Relaxed point defects in Ta2Mo2O11 (R-3m)

Each is one defect in a periodic cell, named by the atoms that it adds and removes. Nearby atoms may have rearranged, and its site needn't be the most stable one. Unless it was free, the lattice is the bulk crystal's, which may come from another functional.

Tc in place of one Mo atom (Mo7O44Ta8Tc, charge -2, atomic moments summing to 0.9 μB), loosely relaxed in r2SCAN+rVV10:
60
Lattice="-5.6391 -3.2557 8.307 0 6.5114 8.307 -5.6391 3.2557 -8.307" pbc="T T T"
Ta -5.644 3.257 -5.12
O -5.644 1.634 -4.123
O -7.053 4.071 -4.126
O -4.245 4.067 -4.116
O -9.913 0.796 -1.908
O -1.376 0.79 -1.916
O -5.636 8.182 -1.926
O -7.021 0.785 -1.842
O -4.28 0.788 -1.826
O -8.48 3.309 -1.844
O -2.817 3.299 -1.827
O -7.105 5.683 -1.837
O -4.196 5.679 -1.827
Mo -8.485 1.621 -1.255
Mo -2.798 1.611 -1.255
Mo -5.647 6.541 -1.258
O -5.731 3.228 -0.573
O -8.533 1.591 0.45
O -5.646 6.605 0.449
O -2.75 1.59 0.454
Tc -5.618 3.261 1.118
O -4.195 4.112 1.918
O -5.667 1.617 1.956
O -7.056 4.051 1.974
Ta -5.636 0.089 3.099
Ta -8.37 4.84 3.1
Ta -2.883 4.852 3.119
O -5.646 -1.611 4.108
O -7.07 0.801 4.19
O -4.229 0.82 4.185
O -8.481 3.25 4.195
O -2.816 3.257 4.178
O -7.046 5.707 4.191
O -4.225 5.714 4.19
Ta -8.455 1.629 5.163
Ta -2.829 1.631 5.168
Ta -5.642 6.509 5.173
O -7.092 2.422 6.479
O -4.193 2.424 6.469
O -5.647 4.935 6.477
Mo -5.642 3.259 7.083
O -5.644 -0.019 7.862
O -8.487 4.892 7.857
O -2.855 4.868 7.857
O -5.637 3.255 8.786
Mo -5.635 -0.002 9.567
Mo -8.47 4.897 9.562
Mo -2.807 4.89 9.565
O -4.181 0.84 10.147
O -7.012 5.732 10.141
O -5.636 -1.665 10.216
O -7.084 0.841 10.162
O -8.463 3.225 10.163
O -2.812 3.218 10.182
O -9.912 5.735 10.204
O -4.262 5.712 10.186
O -1.358 5.736 10.195
O -7.058 2.441 12.403
O -4.215 2.437 12.412
Ta -5.623 3.261 13.325

Tc in place of one Mo atom (Mo7O44Ta8Tc, atomic moments summing to 0.9 μB), loosely relaxed in r2SCAN+rVV10:
60
Lattice="-5.6391 -3.2557 8.307 0 6.5114 8.307 -5.6391 3.2557 -8.307" pbc="T T T"
Ta -5.64 3.255 -5.142
O -4.237 4.066 -4.143
O -9.892 0.799 -1.877
O -7 0.781 -1.862
O -4.267 0.788 -1.871
O -1.353 0.788 -1.874
O -8.464 3.313 -1.863
O -2.838 3.299 -1.853
O -7.09 5.676 -1.871
O -4.2 5.656 -1.851
O -5.63 8.197 -1.879
Mo -8.441 1.637 -1.256
Mo -2.808 1.62 -1.266
Mo -5.639 6.523 -1.266
O -5.792 3.172 -0.439
O -8.472 1.619 0.441
O -2.821 1.621 0.436
O -5.647 6.515 0.436
Tc -5.618 3.269 1.234
O -5.65 1.621 1.905
O -7.062 4.064 1.904
O -4.209 4.082 1.879
Ta -5.637 0.021 3.143
Ta -8.439 4.875 3.143
Ta -2.786 4.902 3.181
O -5.639 -1.613 4.147
O -2.812 3.261 4.15
O -9.856 5.694 4.144
O -4.221 5.701 4.15
O -7.059 0.801 4.165
O -4.231 0.824 4.151
O -1.415 0.81 4.155
O -8.477 3.256 4.168
O -7.041 5.692 4.15
O -5.643 8.137 4.155
Ta -8.456 1.629 5.145
Ta -2.82 1.633 5.146
Ta -5.634 6.508 5.146
O -7.094 2.414 6.448
O -4.188 2.413 6.441
O -5.644 4.93 6.439
Mo -5.639 3.254 7.045
O -5.645 -0.016 7.87
O -8.475 4.886 7.87
O -2.821 4.884 7.864
O -5.64 3.254 8.746
Mo -5.637 0.001 9.569
Mo -8.457 4.885 9.569
Mo -2.815 4.886 9.566
O -5.631 -1.671 10.184
O -7.094 0.843 10.171
O -4.174 0.838 10.156
O -8.457 3.202 10.171
O -2.817 3.21 10.173
O -9.902 5.727 10.183
O -7 5.733 10.155
O -4.268 5.722 10.175
O -1.361 5.726 10.17
O -7.035 2.45 12.466
Ta -5.601 3.277 13.45

Tc in place of one Mo atom (Mo21O121Ta22Tc, charge +1), loosely relaxed in r2SCAN+rVV10:
165
Lattice="-11.2782 -3.2557 8.307 -2.8195 -11.395 -8.307 11.2782 -9.7672 0" pbc="T T T"
Mo 2.83 -17.892 -7.028
Mo 0.004 -13.009 -7.036
O 1.37 -17.054 -6.432
O 4.277 -17.052 -6.411
O 7.011 -17.046 -6.411
O 0.002 -14.686 -6.428
O -4.192 -12.166 -6.432
O -1.446 -12.167 -6.434
O 1.464 -12.173 -6.437
O -2.819 -9.794 -6.428
Ta 2.819 -21.153 -5.138
Ta 0.012 -16.265 -5.142
Ta 5.643 -16.267 -5.12
Ta -2.817 -11.382 -5.149
Ta 2.825 -11.39 -5.143
O -4.23 -15.458 -4.157
O -1.408 -15.458 -4.154
O -2.819 -13.013 -4.155
O 1.415 -10.57 -4.15
O 1.418 -20.33 -4.126
O 4.228 -20.34 -4.137
O 0.018 -17.893 -4.132
O 5.643 -17.895 -4.124
O 1.411 -15.451 -4.132
O 7.056 -15.467 -4.102
O 4.234 -15.45 -4.128
O -8.454 -13.012 -4.138
O 2.819 -13.009 -4.135
O -4.225 -10.57 -4.144
O -1.408 -10.568 -4.148
O -0.001 -8.125 -4.13
O -1.413 -5.696 -4.098
Ta -2.818 -14.644 -3.167
Ta -5.637 -9.767 -3.152
Ta 0.008 -9.766 -3.157
Ta 0.053 -19.491 -3.1
Ta 8.453 -14.697 -3.068
Ta 2.822 -14.635 -3.138
O -4.262 -18.738 -1.888
O -8.458 -16.229 -1.862
O -2.819 -16.22 -1.869
O -9.828 -13.854 -1.855
O -4.186 -13.852 -1.871
O -1.451 -13.85 -1.872
O -5.632 -11.354 -1.865
O -0.003 -11.353 -1.872
O 5.654 -11.334 -1.873
O 1.367 -8.979 -1.854
O 4.274 -8.958 -1.872
O 0.014 -21.097 -1.846
O -1.353 -18.723 -1.843
O 1.39 -18.726 -1.822
O 4.296 -18.74 -1.833
O 2.843 -16.221 -1.845
O -7.103 -13.867 -1.834
O 1.466 -13.866 -1.825
O 7.091 -13.865 -1.813
O 4.19 -13.842 -1.847
O -4.255 -8.998 -1.845
O -1.366 -8.993 -1.844
O -2.816 -6.465 -1.784
O 2.806 -6.452 -1.843
O -1.463 -4.088 -1.804
Mo -2.821 -17.894 -1.259
Mo -11.278 -13.011 -1.252
Mo -5.639 -13.028 -1.255
Mo 0.001 -13.024 -1.254
Mo 2.817 -8.136 -1.252
Mo 2.856 -17.888 -1.226
Mo 5.636 -13.001 -1.239
Mo -2.813 -8.168 -1.225
Mo -0.02 -3.221 -1.221
O -2.821 -21.128 -0.416
O -11.282 -16.265 -0.427
O -5.626 -16.277 -0.416
O -0.002 -16.266 -0.411
O -8.467 -11.373 -0.412
O -2.821 -11.398 -0.397
O 2.819 -11.385 -0.42
O 8.457 -11.375 -0.427
O -5.647 -6.515 -0.42
O 0.002 -6.509 -0.421
O 5.659 -6.493 -0.419
O -8.431 -17.901 0.445
O -2.837 -17.886 0.44
O -11.282 -13.019 0.447
O -5.598 -13.01 0.445
O -0.043 -13 0.445
O 2.821 -8.149 0.447
O 8.457 -8.119 0.442
O 2.861 -17.885 0.472
O 5.615 -12.98 0.459
O -2.814 -8.23 0.474
O -0.006 -3.199 0.475
Mo -2.818 -21.138 1.282
Mo -5.621 -16.263 1.283
Mo -0.013 -16.256 1.287
Mo -8.45 -11.373 1.286
Tc -2.82 -11.393 1.281
Mo 2.805 -11.382 1.278
Mo 8.454 -11.377 1.271
Mo -5.644 -6.516 1.278
Mo 0.001 -6.515 1.278
O -1.362 -20.299 1.89
O -5.62 -17.928 1.912
O -0.014 -17.927 1.908
O -7.078 -15.426 1.873
O -4.168 -15.403 1.881
O -1.47 -15.402 1.882
O 1.444 -15.426 1.882
O 2.809 -13.057 1.883
O -8.452 -13.049 1.883
O -2.819 -13.007 1.862
O -4.222 -10.589 1.857
O -1.419 -10.585 1.857
O 1.331 -10.552 1.865
O -9.893 -10.53 1.907
O -6.973 -10.545 1.872
O 4.247 -10.538 1.898
O 6.997 -10.543 1.875
O -5.616 -8.203 1.875
O -0.018 -8.204 1.872
O 5.639 -8.173 1.889
O -7.094 -5.678 1.892
O -4.192 -5.669 1.861
O -1.451 -5.67 1.865
O 1.452 -5.679 1.887
O -2.825 -3.292 1.87
Ta -2.819 -14.726 3.234
Ta 2.819 -14.638 3.177
Ta -11.287 -9.752 3.187
Ta -5.707 -9.719 3.221
Ta 0.071 -9.715 3.218
Ta -2.825 -4.869 3.158
O -4.22 -13.812 4.144
O -1.416 -13.815 4.148
O -5.629 -11.384 4.142
O -0.012 -11.383 4.139
O -4.22 -8.958 4.136
O -1.415 -8.955 4.133
O -2.824 -6.505 4.141
O -2.818 -16.287 4.233
O -7.043 -13.828 4.157
O 1.407 -13.827 4.169
O -9.879 -8.928 4.189
O -7.063 -8.93 4.211
O 1.427 -8.932 4.208
O -8.471 -6.498 4.182
O -7.052 -4.058 4.167
O -4.23 -4.06 4.16
Ta -2.818 -8.129 5.14
Ta -5.636 -13.009 5.151
Ta -0.005 -13 5.153
Ta -8.506 -8.099 5.212
Ta -5.638 -3.246 5.163
O -0.021 -14.583 6.446
O -4.272 -12.218 6.443
O -1.367 -12.215 6.446
O 1.362 -12.208 6.436
O -2.816 -9.703 6.437
O -4.19 -7.348 6.423
O -9.841 -7.326 6.492
O -7.103 -7.337 6.474
Mo -2.821 -11.377 7.049
Mo -5.633 -6.507 7.054

Tc in place of one Mo atom (Mo7O44Ta8Tc, charge +1), loosely relaxed in HSE06:
60
Lattice="-5.6391 -3.2557 8.307 0 6.5114 8.307 -5.6391 3.2557 -8.307" pbc="T T T"
Ta -5.639 3.256 -5.153
O -7.009 0.799 -1.92
O -4.277 0.808 -1.918
O -8.451 3.298 -1.919
O -2.834 3.296 -1.927
O -7.077 5.661 -1.921
O -4.2 5.659 -1.922
O -9.904 0.795 -1.815
O -1.382 0.783 -1.817
O -5.646 8.176 -1.82
Mo -8.425 1.648 -1.298
Mo -2.855 1.649 -1.301
Mo -5.637 6.469 -1.301
O -5.639 3.259 -0.326
O -8.353 1.689 0.376
O -2.928 1.695 0.374
O -5.638 6.386 0.374
Tc -5.636 3.256 1.327
O -5.633 1.655 1.888
O -7.021 4.053 1.896
O -4.251 4.057 1.891
Ta -5.639 -0.093 3.215
Ta -8.539 4.931 3.215
Ta -2.74 4.929 3.218
O -9.866 0.815 4.125
O -7.041 0.822 4.113
O -4.234 0.812 4.121
O -1.413 0.813 4.125
O -8.455 3.263 4.119
O -2.821 3.262 4.125
O -7.052 5.695 4.12
O -4.224 5.693 4.125
O -5.641 8.137 4.126
O -5.644 -1.642 4.231
O -9.882 5.71 4.226
O -1.393 5.706 4.225
Ta -8.448 1.634 5.096
Ta -2.828 1.632 5.099
Ta -5.64 6.502 5.1
O -7.086 2.419 6.381
O -4.195 2.416 6.381
O -5.645 4.926 6.381
Mo -5.639 3.256 6.969
O -5.642 0.007 7.937
O -8.455 4.876 7.937
O -2.83 4.88 7.936
O -5.639 3.255 8.648
Mo -5.639 0.013 9.612
Mo -8.447 4.877 9.612
Mo -2.828 4.876 9.611
O -5.633 -1.657 10.179
O -7.095 0.846 10.202
O -4.18 0.847 10.199
O -8.453 3.2 10.203
O -2.812 3.197 10.198
O -9.89 5.717 10.179
O -6.995 5.725 10.197
O -4.275 5.725 10.205
O -1.38 5.714 10.173
Ta -5.639 3.256 13.608

Tc in place of one Mo atom (Mo7O44Ta8Tc, atomic moments summing to 0.9 μB), loosely relaxed in HSE06:
60
Lattice="-5.6391 -3.2557 8.307 0 6.5114 8.307 -5.6391 3.2557 -8.307" pbc="T T T"
Ta -5.64 3.255 -5.133
O -4.237 4.066 -4.143
O -9.885 0.804 -1.907
O -7.007 0.788 -1.889
O -4.257 0.792 -1.899
O -1.361 0.793 -1.905
O -8.461 3.304 -1.888
O -2.838 3.291 -1.882
O -7.081 5.684 -1.9
O -4.208 5.661 -1.879
O -5.63 8.189 -1.908
Mo -8.444 1.636 -1.299
Mo -2.806 1.621 -1.31
Mo -5.638 6.525 -1.31
O -5.796 3.168 -0.376
O -8.474 1.618 0.376
O -2.822 1.622 0.37
O -5.646 6.514 0.369
Tc -5.614 3.27 1.273
O -5.646 1.624 1.935
O -7.056 4.064 1.936
O -4.216 4.077 1.912
Ta -5.638 0.024 3.15
Ta -8.437 4.873 3.15
Ta -2.789 4.901 3.189
O -5.638 -1.614 4.143
O -9.856 5.695 4.14
O -7.06 0.799 4.166
O -4.231 0.821 4.154
O -1.415 0.809 4.155
O -8.478 3.255 4.169
O -2.813 3.261 4.151
O -7.044 5.694 4.154
O -4.222 5.701 4.151
O -5.644 8.137 4.155
Ta -8.456 1.629 5.137
Ta -2.82 1.633 5.138
Ta -5.634 6.509 5.138
O -7.087 2.419 6.42
O -4.198 2.419 6.412
O -5.644 4.921 6.412
Mo -5.641 3.254 7.003
O -5.646 -0.014 7.936
O -8.474 4.885 7.936
O -2.819 4.885 7.931
O -5.64 3.255 8.681
Mo -5.638 0.001 9.612
Mo -8.457 4.884 9.612
Mo -2.815 4.886 9.608
O -5.631 -1.661 10.212
O -7.086 0.838 10.2
O -4.184 0.834 10.184
O -8.457 3.211 10.2
O -2.814 3.218 10.2
O -9.893 5.721 10.212
O -7.008 5.726 10.184
O -4.258 5.719 10.203
O -1.369 5.72 10.196
O -7.037 2.45 12.465
Ta -5.6 3.278 13.436

Tc in place of one Mo atom (Mo7O44Ta8Tc, charge -1, atomic moments summing to 1.8 μB), loosely relaxed in HSE06:
60
Lattice="-5.6391 -3.2557 8.307 0 6.5114 8.307 -5.6391 3.2557 -8.307" pbc="T T T"
Ta -5.637 3.257 -5.12
O -5.638 1.63 -4.137
O -7.047 4.068 -4.137
O -4.237 4.065 -4.122
O -9.903 0.793 -1.941
O -7.019 0.789 -1.877
O -4.259 0.784 -1.877
O -1.377 0.788 -1.935
O -8.466 3.293 -1.878
O -2.823 3.29 -1.863
O -7.09 5.686 -1.878
O -4.2 5.674 -1.861
O -5.643 8.177 -1.938
Mo -8.479 1.616 -1.312
Mo -2.798 1.611 -1.305
Mo -5.643 6.537 -1.306
O -5.672 3.24 -0.493
O -8.513 1.596 0.369
O -2.766 1.584 0.375
O -5.651 6.581 0.375
Tc -5.633 3.26 1.177
O -4.18 4.098 1.915
O -5.631 1.612 1.984
O -7.058 4.083 1.986
Ta -5.639 0.076 3.131
Ta -8.393 4.846 3.131
Ta -2.881 4.848 3.122
O -1.425 5.689 4.109
O -7.066 0.798 4.19
O -4.223 0.799 4.193
O -2.821 3.247 4.166
O -8.482 3.251 4.193
O -7.058 5.711 4.193
O -4.237 5.7 4.167
Ta -8.458 1.628 5.161
Ta -2.819 1.628 5.153
Ta -5.638 6.511 5.153
O -7.083 2.421 6.444
O -4.197 2.419 6.436
O -5.642 4.921 6.434
Mo -5.637 3.256 7.025
O -5.631 -0.016 7.931
O -8.468 4.897 7.931
O -2.825 4.882 7.937
O -5.633 3.259 8.703
Mo -5.629 -0.005 9.611
Mo -8.458 4.895 9.611
Mo -2.812 4.887 9.617
O -5.627 -1.667 10.227
O -7.064 0.837 10.193
O -4.181 0.828 10.181
O -8.447 3.231 10.192
O -2.812 3.225 10.205
O -9.896 5.728 10.226
O -7.012 5.732 10.18
O -4.251 5.717 10.208
O -1.366 5.722 10.214
O -4.226 2.428 12.414
O -5.652 4.895 12.416
Ta -5.639 3.256 13.334

Tc in place of one Mo atom (Mo7O44Ta8Tc, charge -2, atomic moments summing to 0.9 μB), relaxed in HSE06:
60
Lattice="-5.6391 -3.2557 8.307 0 6.5114 8.307 -5.6391 3.2557 -8.307" pbc="T T T"
Ta -5.642 3.258 -5.099
O -5.65 1.631 -4.122
O -7.057 4.063 -4.12
O -4.248 4.063 -4.103
O -5.64 8.175 -1.954
O -9.9 0.8 -1.944
O -7.034 0.778 -1.864
O -4.269 0.789 -1.854
O -1.384 0.797 -1.95
O -8.493 3.3 -1.862
O -7.099 5.689 -1.859
O -2.825 3.291 -1.844
O -4.207 5.679 -1.843
Mo -8.492 1.616 -1.299
Mo -2.792 1.607 -1.3
Mo -5.648 6.552 -1.301
O -5.766 3.203 -0.6
O -8.566 1.571 0.381
O -2.741 1.578 0.387
O -5.651 6.619 0.384
Tc -5.594 3.275 1.052
O -5.675 1.62 1.989
O -7.065 4.047 1.992
O -4.189 4.112 1.978
Ta -5.641 0.14 3.088
Ta -8.334 4.814 3.084
Ta -2.904 4.839 3.126
O -7.077 0.804 4.207
O -4.227 0.83 4.195
O -8.485 3.243 4.207
O -2.807 3.253 4.198
O -7.035 5.698 4.197
O -4.225 5.717 4.208
Ta -8.456 1.633 5.163
Ta -2.828 1.631 5.166
Ta -5.643 6.508 5.167
O -7.088 2.425 6.468
O -4.207 2.426 6.455
O -5.65 4.925 6.464
Mo -5.645 3.259 7.05
O -5.649 -0.018 7.935
O -8.482 4.888 7.934
O -2.839 4.879 7.932
O -5.642 3.255 8.729
Mo -5.636 -0.005 9.618
Mo -8.468 4.898 9.616
Mo -2.803 4.895 9.616
O -7.068 0.836 10.198
O -4.191 0.833 10.173
O -8.456 3.239 10.201
O -2.799 3.237 10.209
O -9.9 5.734 10.248
O -7.018 5.725 10.173
O -4.239 5.72 10.216
O -1.356 5.734 10.217
O -5.631 -1.662 10.252
O -7.054 2.444 12.395
O -4.215 2.437 12.392
O -5.647 4.905 12.398
Ta -5.617 3.269 13.267

Tc in place of one Mo atom (Mo7O44Ta8Tc, charge -3), loosely relaxed in HSE06:
60
Lattice="-5.6391 -3.2557 8.307 0 6.5114 8.307 -5.6391 3.2557 -8.307" pbc="T T T"
Ta -5.64 3.267 -5.106
O -5.635 1.637 -4.129
O -7.04 4.069 -4.123
O -4.238 4.067 -4.119
O -1.392 0.792 -1.96
O -5.645 8.148 -1.967
O -9.9 0.784 -1.944
O -7.027 0.764 -1.866
O -4.257 0.766 -1.864
O -8.484 3.278 -1.879
O -2.796 3.284 -1.865
O -7.102 5.682 -1.852
O -4.183 5.692 -1.854
Mo -8.489 1.602 -1.306
Mo -2.794 1.605 -1.303
Mo -5.642 6.534 -1.298
O -5.665 3.247 -0.67
O -8.543 1.575 0.381
O -2.712 1.558 0.382
O -5.642 6.638 0.387
Tc -5.662 3.251 1.005
O -4.187 4.084 1.923
O -5.625 1.636 2.012
O -7.048 4.082 2.003
Ta -5.629 0.139 3.074
Ta -8.343 4.83 3.073
Ta -2.953 4.814 3.065
O -7.067 0.818 4.186
O -4.213 0.804 4.207
O -8.469 3.242 4.186
O -2.827 3.232 4.17
O -7.048 5.717 4.196
O -4.256 5.692 4.171
Ta -5.645 6.511 5.149
Ta -8.448 1.638 5.15
Ta -2.829 1.636 5.157
O -5.642 4.915 6.448
O -7.076 2.422 6.468
O -4.197 2.42 6.461
Mo -5.636 3.259 7.048
O -5.648 -0.022 7.905
O -8.483 4.894 7.913
O -2.847 4.871 7.909
O -5.631 3.268 8.73
Mo -5.633 -0.009 9.59
Mo -8.463 4.903 9.599
Mo -2.796 4.902 9.596
O -4.185 0.828 10.136
O -7.01 5.731 10.144
O -5.624 -1.665 10.237
O -7.063 0.827 10.164
O -8.449 3.245 10.179
O -2.807 3.246 10.199
O -9.891 5.736 10.239
O -4.233 5.723 10.199
O -1.346 5.733 10.213
O -7.062 2.424 12.373
O -4.229 2.428 12.388
O -5.653 4.889 12.388
Ta -5.649 3.252 13.245
